Relaxed structures: Fm-3m Xe(110) on F-43m NbRuSb(110)

3 cells of Xe(110) on 3 of NbRuSb(110), with [1-1-2] along [1-1-2]; the film is strained by +0.5% and +0.5% in the plane and +0.1% along its normal. The learned potential PET-MAD placed the film on the substrate, for up to three pairs of terminations. DFT then relaxed up to 6 Å on each side of the interface, with the rest of the substrate held and the rest of the film rigid, and the same atoms of each slab alone.

The interface (Nb33Ru33Sb33Xe27), relaxed in r2SCAN+rVV10:
126
Lattice="4.3486 6.1499 0 -8.6973 6.1499 0 0 0 56" pbc="T T F"
Sb -4.35 3.187 6.629
Sb -0.001 3.187 6.629
Sb -4.35 9.337 6.629
Nb 0 0.055 6.916
Ru -2.171 1.536 6.939
Nb -4.349 6.205 6.916
Nb 0 6.205 6.916
Ru -6.52 7.686 6.939
Ru -2.171 7.686 6.939
Nb -2.174 3.064 8.885
Ru -4.349 4.665 8.944
Ru 0 4.665 8.944
Nb -6.523 9.214 8.885
Nb -2.174 9.214 8.885
Ru -4.349 10.815 8.944
Sb -6.522 6.14 9.01
Sb -2.174 6.14 9.01
Sb 2.175 6.14 9.01
Nb 0 0.014 11.147
Ru -2.175 1.543 11.146
Sb -4.349 3.084 11.103
Sb 0 3.084 11.103
Nb -4.348 6.164 11.147
Nb 0 6.164 11.147
Ru -6.524 7.693 11.146
Ru -2.175 7.693 11.146
Sb -4.349 9.234 11.103
Nb -2.174 3.075 13.294
Nb 2.174 3.075 13.294
Ru -4.349 4.612 13.294
Ru 0 4.612 13.294
Sb -6.523 6.15 13.294
Sb -2.174 6.15 13.294
Sb 2.174 6.15 13.294
Nb -2.174 9.225 13.294
Ru -4.349 10.762 13.294
Nb 0 0 15.468
Ru -2.174 1.538 15.468
Sb -4.349 3.075 15.468
Sb 0 3.075 15.468
Nb -4.349 6.15 15.468
Nb 0 6.15 15.468
Ru -6.523 7.687 15.468
Ru -2.174 7.687 15.468
Sb -4.349 9.225 15.468
Nb -2.174 3.075 17.642
Nb 2.174 3.075 17.642
Ru -4.349 4.612 17.642
Ru 0 4.612 17.642
Sb -6.523 6.15 17.642
Sb -2.174 6.15 17.642
Sb 2.174 6.15 17.642
Nb -2.174 9.225 17.642
Ru -4.349 10.762 17.642
Nb 0 0 19.817
Ru -2.174 1.538 19.817
Sb -4.349 3.075 19.817
Sb 0 3.075 19.817
Nb -4.349 6.15 19.817
Nb 0 6.15 19.817
Ru -6.523 7.687 19.817
Ru -2.174 7.687 19.817
Sb -4.349 9.225 19.817
Nb -2.174 3.075 21.991
Nb 2.174 3.075 21.991
Ru -4.349 4.612 21.991
Ru 0 4.612 21.991
Sb -6.523 6.15 21.991
Sb -2.174 6.15 21.991
Sb 2.174 6.15 21.991
Nb -2.174 9.225 21.991
Ru -4.349 10.762 21.991
Nb 0.002 0.008 24.146
Nb -4.348 6.155 24.147
Nb 0.002 6.157 24.146
Sb -4.351 3.08 24.177
Sb -0.001 3.086 24.185
Ru -6.529 7.691 24.152
Ru -2.177 7.687 24.153
Ru 2.172 7.688 24.154
Sb -4.353 9.233 24.183
Ru -4.352 4.64 26.336
Sb -6.513 6.121 26.282
Sb -2.183 6.116 26.283
Sb 2.172 6.131 26.287
Nb -2.173 3.032 26.398
Ru -0.005 4.652 26.364
Nb -6.524 9.183 26.413
Nb -2.183 9.179 26.4
Ru -4.354 10.807 26.357
Nb 0.013 0.042 28.36
Nb -4.344 6.199 28.39
Nb 0 6.175 28.366
Ru -6.511 7.681 28.359
Ru -2.189 7.67 28.361
Ru 2.17 7.659 28.392
Sb -4.365 3.222 28.63
Sb 0.004 3.238 28.708
Sb -4.339 9.404 28.703
Xe 1.758 7.104 31.39
Xe -4.4 6.075 31.543
Xe -6.132 9.516 32.308
Xe -1.857 8.825 33.184
Xe -1.102 4.501 33.719
Xe -8.146 6.423 34.063
Xe -4.496 5.647 36.02
Xe 1.187 7.597 36.002
Xe -6.061 9.678 36.315
Xe -0.961 4.579 38.278
Xe -8.208 6.629 38.278
Xe -2.41 8.679 38.278
Xe -4.584 5.604 40.444
Xe 1.214 7.654 40.444
Xe -6.034 9.704 40.444
Xe -0.961 4.579 42.611
Xe -8.208 6.629 42.611
Xe -2.41 8.679 42.611
Xe -4.576 5.61 44.825
Xe 1.222 7.66 44.825
Xe -6.026 9.71 44.825
Xe -0.967 4.59 47.01
Xe -8.214 6.64 47.01
Xe -2.416 8.69 47.01
Xe -4.601 5.6 49.255
Xe 1.197 7.65 49.255
Xe -6.05 9.7 49.255

The strained slab of Fm-3m Xe(110) alone (Xe27), relaxed in r2SCAN+rVV10:
27
Lattice="4.3486 6.1499 0 -8.6973 6.1499 0 0 0 30.72" pbc="T T F"
Xe -4.601 5.639 6.538
Xe 1.194 7.704 6.562
Xe -6.049 9.745 6.554
Xe -0.976 4.612 8.793
Xe -8.22 6.66 8.779
Xe -2.43 8.705 8.815
Xe -4.598 5.626 10.99
Xe 1.217 7.674 10.989
Xe -6.051 9.73 10.989
Xe -0.967 4.602 13.205
Xe -8.215 6.652 13.205
Xe -2.416 8.702 13.205
Xe -4.591 5.627 15.372
Xe 1.207 7.677 15.372
Xe -6.04 9.726 15.372
Xe -0.967 4.602 17.538
Xe -8.215 6.652 17.538
Xe -2.416 8.702 17.538
Xe -4.582 5.633 19.752
Xe 1.216 7.683 19.752
Xe -6.032 9.733 19.752
Xe -0.973 4.613 21.937
Xe -8.221 6.663 21.937
Xe -2.423 8.713 21.937
Xe -4.607 5.623 24.182
Xe 1.191 7.673 24.182
Xe -6.057 9.723 24.182
